Relaxed surfaces of Ni6As5Pb3 (P-3m1)

Miller indices refer to the conventional cell with roughly a = 7.4 Å, c = 10.9 Å. A slab's termination, or an adsorbate's site, needn't be the most stable one. Unless it was free, the lattice is the bulk crystal's, which may come from another functional.

A (0001) slab (10 As, 12 Ni and 6 Pb atoms), relaxed in r2SCAN:
28
Lattice="7.1455 0 0 -3.5728 6.1882 0 0 0 22.8397" pbc="T T F"
Pb 0 2.077 7.183
Pb -1.774 5.15 7.183
Pb 1.774 5.15 7.183
As 3.573 2.063 7.454
Ni 0 0 9.014
Ni 3.573 0.215 8.952
Ni 1.972 2.987 8.952
Ni 5.173 2.987 8.952
As 0 4.125 9.799
As 1.77 1.022 10.173
As 5.376 1.022 10.173
As 3.573 4.144 10.173
Ni 0 0 11.42
Ni 3.573 0 11.42
Ni -1.786 3.094 11.42
Ni 1.786 3.094 11.42
As 0 2.044 12.667
As -1.803 5.166 12.667
As 1.803 5.166 12.667
As 3.573 2.063 13.041
Ni 0 0 13.825
Ni -1.6 3.202 13.888
Ni 1.6 3.202 13.888
Ni 0 5.973 13.888
As 0 4.125 15.386
Pb 1.799 1.038 15.657
Pb 5.347 1.038 15.657
Pb 3.573 4.111 15.657
